Relaxed point defects in Zr3N4 (Pnma)

Each is one defect in a periodic cell, named by the atoms that it adds and removes. Nearby atoms may have rearranged, and its site needn't be the most stable one. Unless it was free, the lattice is the bulk crystal's, which may come from another functional.

One interstitial O atom (N48OZr36), loosely relaxed in HSE06:
85
Lattice="9.7969 0 0 0 9.8461 0 0 0 10.8171" pbc="T T T"
N 8.394 0.816 0.173
N 8.393 4.105 0.172
N 8.472 7.387 0.182
N 5.911 2.462 0.294
N 5.915 5.715 0.263
N 5.915 9.054 0.264
Zr 3.855 2.463 1.013
Zr 3.878 5.735 0.992
Zr 3.876 9.037 0.992
Zr 0.706 0.839 1.322
Zr 0.709 4.081 1.32
Zr 0.712 7.382 1.296
Zr 7.648 5.679 1.505
Zr 7.645 9.075 1.507
Zr 7.53 2.455 1.591
O 6.582 7.377 2.214
N 2.565 0.844 2.309
N 2.565 4.076 2.31
N 2.578 7.383 2.302
N 9.714 2.461 2.404
N 9.772 5.735 2.41
N 9.774 9.032 2.411
N 4.841 2.462 2.966
N 4.718 5.69 3.033
N 4.721 9.08 3.031
N 7.462 0.801 3.053
N 7.461 4.124 3.051
N 7.558 7.389 3.29
Zr 2.652 2.458 3.835
Zr 2.61 5.725 3.765
Zr 2.611 9.038 3.766
Zr 5.453 7.388 4.047
Zr 5.56 0.821 4.056
Zr 5.558 4.107 4.055
Zr 8.754 2.462 4.389
Zr 8.778 5.715 4.393
Zr 8.78 9.054 4.39
N 0.995 2.46 5.088
N 1.007 5.735 5.11
N 1.008 9.03 5.109
N 3.465 0.847 5.216
N 3.467 4.077 5.216
N 3.495 7.385 5.191
N 6.283 2.459 5.61
N 6.26 5.727 5.616
N 6.256 9.038 5.618
N 8.783 0.83 5.698
N 8.781 4.093 5.7
N 8.779 7.385 5.674
Zr 1.059 0.827 6.404
Zr 1.059 4.094 6.404
Zr 1.052 7.383 6.395
Zr 4.218 5.738 6.746
Zr 4.22 9.031 6.747
Zr 4.216 2.461 6.752
Zr 7.137 0.82 6.979
Zr 7.134 4.113 6.979
Zr 7.135 7.39 6.964
N 2.32 2.463 7.724
N 2.324 5.744 7.722
N 2.324 9.029 7.722
N 4.938 0.818 7.845
N 4.939 4.105 7.844
N 4.934 7.384 7.847
N 0.071 7.386 8.34
N 0.072 0.83 8.362
N 0.073 4.096 8.363
N 7.224 2.461 8.469
N 7.235 5.751 8.46
N 7.236 9.021 8.46
Zr 2.272 0.827 9.206
Zr 2.272 4.114 9.206
Zr 2.297 7.396 9.194
Zr 9.117 2.465 9.434
Zr 9.15 5.752 9.407
Zr 9.148 9.025 9.41
Zr 5.94 0.828 9.793
Zr 5.94 4.093 9.792
Zr 5.942 7.383 9.797
N 3.885 0.829 10.513
N 3.885 4.093 10.513
N 3.902 7.384 10.514
N 1.394 2.46 10.607
N 1.417 5.74 10.585
N 1.418 9.025 10.585

One interstitial O atom (N48OZr36, charge -2), relaxed in HSE06:
85
Lattice="9.7969 0 0 0 9.8461 0 0 0 10.8171" pbc="T T T"
N 5.954 5.627 0.143
N 8.422 0.849 0.184
N 8.422 4.072 0.185
N 8.378 7.385 0.222
N 5.946 9.136 0.155
N 5.885 2.459 0.315
Zr 3.824 2.464 1.023
Zr 3.996 5.786 1.026
Zr 3.976 8.991 1.02
Zr 0.646 0.808 1.355
Zr 0.646 4.111 1.354
Zr 0.694 7.382 1.354
Zr 7.547 2.455 1.564
Zr 7.456 5.828 1.606
Zr 7.449 8.93 1.609
O 5.863 7.363 1.779
N 2.539 0.843 2.334
N 2.536 4.071 2.336
N 2.616 7.384 2.301
N 9.711 2.46 2.438
N 9.752 5.752 2.443
N 9.754 9.014 2.443
N 4.802 2.461 2.998
N 7.448 0.797 3.063
N 7.446 4.127 3.061
N 4.714 5.598 3.083
N 4.724 9.165 3.071
N 7.675 7.387 3.285
Zr 2.632 2.454 3.825
Zr 2.638 5.713 3.787
Zr 2.642 9.04 3.791
Zr 5.57 7.382 3.873
Zr 5.591 0.847 4.087
Zr 5.593 4.075 4.093
Zr 8.752 2.462 4.398
Zr 8.772 5.775 4.407
Zr 8.774 8.996 4.404
N 0.997 2.46 5.114
N 1.018 5.747 5.129
N 1.02 9.02 5.127
N 3.513 7.387 5.189
N 3.448 0.844 5.254
N 3.444 4.081 5.257
N 6.296 2.459 5.614
N 6.299 5.734 5.6
N 6.296 9.034 5.602
N 8.794 0.83 5.706
N 8.793 4.094 5.705
N 8.824 7.386 5.783
Zr 1.059 0.821 6.417
Zr 1.06 4.1 6.418
Zr 1.053 7.384 6.438
Zr 4.215 5.75 6.727
Zr 4.218 9.017 6.729
Zr 4.196 2.461 6.752
Zr 7.11 7.393 6.943
Zr 7.169 0.811 6.985
Zr 7.169 4.129 6.989
N 2.339 5.75 7.749
N 2.338 9.023 7.748
N 4.948 0.816 7.818
N 2.323 2.465 7.758
N 4.952 4.109 7.813
N 4.97 7.385 7.823
N 0.064 0.815 8.38
N 0.062 4.111 8.378
N 7.247 5.752 8.439
N 0.096 7.387 8.433
N 7.244 9.026 8.445
N 7.23 2.462 8.468
Zr 2.243 0.827 9.247
Zr 2.233 7.398 9.237
Zr 2.242 4.123 9.25
Zr 9.117 2.467 9.472
Zr 9.109 5.739 9.472
Zr 9.108 9.041 9.474
Zr 5.909 4.036 9.75
Zr 5.913 0.877 9.752
Zr 5.953 7.382 9.785
N 3.865 0.813 10.535
N 3.866 4.11 10.537
N 3.914 7.382 10.484
N 1.398 2.46 10.614
N 1.363 5.744 10.614
N 1.37 9.021 10.616

One interstitial O atom (N48OZr36, charge -1, atomic moments summing to 0.8 μB), loosely relaxed in HSE06:
85
Lattice="9.7969 0 0 0 9.8461 0 0 0 10.8171" pbc="T T T"
N 8.403 0.832 0.181
N 8.402 4.093 0.183
N 5.91 5.663 0.202
N 8.426 7.385 0.207
N 5.91 9.105 0.206
N 5.89 2.461 0.307
Zr 3.829 2.463 1.019
Zr 3.894 5.738 1
Zr 3.888 9.036 0.999
Zr 0.659 0.82 1.342
Zr 0.661 4.096 1.341
Zr 0.691 7.381 1.337
Zr 7.536 2.454 1.575
Zr 7.538 5.777 1.575
Zr 7.535 8.977 1.576
O 6.202 7.375 1.922
N 2.547 0.843 2.316
N 2.546 4.073 2.317
N 2.585 7.382 2.306
N 9.708 2.46 2.428
N 9.756 5.739 2.434
N 9.757 9.026 2.434
N 4.813 2.461 2.983
N 4.708 5.646 3.049
N 4.711 9.121 3.047
N 7.451 0.8 3.064
N 7.451 4.124 3.064
N 7.662 7.386 3.301
Zr 2.634 2.454 3.827
Zr 2.624 5.719 3.783
Zr 2.625 9.033 3.784
Zr 5.532 7.385 3.95
Zr 5.57 0.833 4.07
Zr 5.57 4.09 4.071
Zr 8.741 2.463 4.393
Zr 8.778 5.74 4.411
Zr 8.78 9.031 4.409
N 0.99 2.46 5.101
N 1.01 5.74 5.126
N 1.011 9.026 5.126
N 3.453 0.844 5.236
N 3.452 4.082 5.236
N 3.504 7.386 5.185
N 6.287 2.46 5.608
N 6.277 5.741 5.604
N 6.275 9.027 5.605
N 8.786 0.831 5.707
N 8.785 4.093 5.708
N 8.802 7.386 5.742
Zr 1.058 0.826 6.413
Zr 1.059 4.095 6.413
Zr 1.049 7.384 6.426
Zr 4.212 5.747 6.737
Zr 4.213 9.024 6.738
Zr 4.205 2.462 6.751
Zr 7.149 0.818 6.989
Zr 7.146 4.122 6.99
Zr 7.112 7.393 6.952
N 2.317 2.465 7.739
N 2.329 5.748 7.738
N 2.328 9.028 7.737
N 4.948 0.818 7.824
N 4.949 4.109 7.823
N 4.947 7.386 7.842
N 0.061 0.822 8.374
N 0.062 4.107 8.374
N 0.095 7.387 8.403
N 7.224 2.463 8.466
N 7.237 5.753 8.454
N 7.237 9.024 8.456
Zr 2.24 0.833 9.228
Zr 2.24 4.119 9.229
Zr 2.256 7.399 9.222
Zr 9.118 5.744 9.449
Zr 9.118 9.038 9.449
Zr 9.111 2.468 9.464
Zr 5.92 0.856 9.773
Zr 5.918 4.064 9.772
Zr 5.933 7.383 9.796
N 3.863 0.832 10.515
N 3.863 4.09 10.515
N 3.904 7.384 10.52
N 1.384 2.46 10.607
N 1.396 5.743 10.609
N 1.398 9.024 10.61
